Relaxed point defects in CuAlBe2Mg4Zn12Te20 (I-4)

Each is one defect in a periodic cell, named by the atoms that it adds and removes. Nearby atoms may have rearranged, and its site needn't be the most stable one. Unless it was free, the lattice is the bulk crystal's, which may come from another functional.

Li in place of one Zn atom (Al2Be4Cu2LiMg8Te40Zn23, charge -1), relaxed in HSE06:
80
Lattice="0 0 12.275 13.7076 0 0 0 13.7076 0" pbc="T T T"
Zn 4.127 1.289 0.023
Mg 8.229 2.665 0.028
Zn 12.413 4.182 0.003
Mg 2.644 5.469 0.003
Al 6.848 6.847 0.011
Mg 5.469 11.042 0.015
Zn 9.567 12.398 0.025
Te 2.059 0.646 1.432
Te 11.675 13.056 1.452
Te 10.353 3.472 1.562
Te 4.89 6.102 1.576
Te 8.828 7.575 1.571
Te 3.363 10.191 1.555
Te 6.154 1.888 1.66
Te 0.57 4.94 1.688
Te 13.118 8.864 1.694
Te 7.55 11.82 1.658
Zn 2.863 12.423 2.93
Zn 10.858 1.292 3.026
Li 1.367 2.688 3.007
Be 0.003 6.876 3.03
Zn 12.336 11.06 3.017
Be 6.84 0 3.071
Zn 9.545 5.468 3.117
Zn 4.187 8.205 3.112
Zn 8.143 9.714 3.144
Zn 5.56 3.971 3.204
Te 11.748 6.273 4.438
Te 1.978 7.435 4.438
Te 8.725 0.691 4.478
Te 4.953 13.003 4.476
Te 12.958 1.954 4.577
Te 3.389 3.505 4.585
Te 10.335 10.213 4.572
Te 0.725 11.749 4.566
Te 7.553 4.823 4.683
Te 6.185 8.884 4.678
Al 13.679 0.016 6.132
Mg 4.186 1.407 6.109
Zn 8.167 2.704 6.124
Mg 12.341 4.153 6.135
Zn 2.759 5.524 6.139
Cu 6.859 6.852 6.134
Zn 11.005 8.16 6.144
Mg 1.384 9.527 6.13
Zn 5.543 11.006 6.11
Mg 9.538 12.336 6.122
Te 4.838 6.199 7.61
Te 8.891 7.527 7.59
Te 1.965 0.721 7.699
Te 10.209 3.379 7.708
Te 3.502 10.331 7.693
Te 11.736 12.965 7.733
Te 6.276 1.967 7.841
Te 0.717 4.964 7.777
Te 13.017 8.732 7.78
Te 7.451 11.725 7.823
Zn 9.711 5.565 9.129
Zn 3.994 8.147 9.135
Zn 5.469 4.183 9.163
Be 0.009 6.841 9.189
Zn 8.236 9.52 9.16
Zn 2.667 12.335 9.248
Be 6.869 13.696 9.2
Zn 11.052 1.382 9.264
Zn 1.291 2.86 9.279
Zn 12.42 10.825 9.281
Te 8.832 0.583 10.582
Te 11.819 6.159 10.6
Te 1.889 7.546 10.608
Te 4.896 13.117 10.562
Te 3.479 3.357 10.716
Te 7.579 4.884 10.709
Te 6.137 8.823 10.712
Te 10.227 10.345 10.722
Te 13.042 2.049 10.832
Te 0.665 11.665 10.807
Zn 1.312 9.556 12.248
Mg 11.048 8.223 12.264
Cu 0.022 13.706 12.273

Li in place of one Zn atom (Al2Be4Cu2LiMg8Te40Zn23, atomic moments summing to 0.7 μB), relaxed in HSE06:
80
Lattice="0 0 12.275 13.7076 0 0 0 13.7076 0" pbc="T T T"
Mg 8.219 2.674 0.032
Zn 12.405 4.198 0.019
Mg 2.65 5.48 0.013
Al 6.852 6.844 0.014
Zn 1.325 9.524 0.01
Mg 5.484 11.026 0.008
Zn 9.54 12.399 0.017
Te 2.078 0.577 1.357
Te 11.667 13.05 1.452
Te 10.349 3.474 1.569
Te 4.892 6.102 1.581
Te 8.828 7.578 1.573
Te 3.383 10.182 1.556
Te 6.133 1.883 1.664
Te 0.573 4.942 1.691
Te 13.111 8.867 1.697
Te 7.546 11.813 1.663
Zn 2.864 12.38 2.947
Zn 10.838 1.297 3.029
Li 1.301 2.674 2.976
Be 0.006 6.88 3.035
Zn 12.338 11.059 3.025
Zn 9.544 5.478 3.127
Zn 4.198 8.198 3.125
Be 6.827 13.699 3.064
Zn 5.555 3.976 3.203
Zn 8.149 9.708 3.151
Te 11.757 6.273 4.445
Te 1.98 7.436 4.439
Te 8.711 0.69 4.474
Te 3.364 3.478 4.546
Te 4.936 13.01 4.47
Te 12.944 1.944 4.577
Te 10.342 10.22 4.578
Te 0.727 11.749 4.57
Te 7.549 4.82 4.691
Te 6.189 8.889 4.69
Al 13.684 0.018 6.137
Mg 4.183 1.414 6.108
Zn 8.167 2.703 6.127
Mg 12.339 4.156 6.14
Zn 2.739 5.512 6.123
Cu 6.858 6.851 6.141
Mg 1.386 9.526 6.139
Zn 5.543 11.013 6.111
Mg 9.538 12.34 6.121
Zn 11.017 8.169 6.153
Te 4.827 6.184 7.595
Te 8.9 7.525 7.587
Te 1.967 0.731 7.702
Te 10.212 3.377 7.711
Te 3.503 10.335 7.699
Te 11.743 12.973 7.741
Te 6.272 1.969 7.835
Te 0.711 4.98 7.783
Te 13.021 8.772 7.814
Te 7.455 11.734 7.822
Zn 9.706 5.563 9.134
Zn 4.007 8.144 9.131
Be 6.878 -0.001 9.191
Zn 5.474 4.184 9.162
Be 0.006 6.859 9.203
Zn 8.233 9.521 9.151
Zn 2.708 12.359 9.232
Zn 11.042 1.383 9.264
Zn 1.293 2.875 9.275
Zn 12.412 10.873 9.316
Te 8.834 0.593 10.587
Te 11.818 6.161 10.604
Te 1.9 7.55 10.608
Te 4.918 13.108 10.56
Te 3.472 3.37 10.718
Te 7.578 4.881 10.71
Te 6.141 8.816 10.706
Te 10.229 10.351 10.73
Te 13.045 2.067 10.835
Te 0.741 11.682 10.857
Zn 4.165 1.301 12.243
Cu 13.698 0.001 12.254
Mg 11.042 8.221 12.266
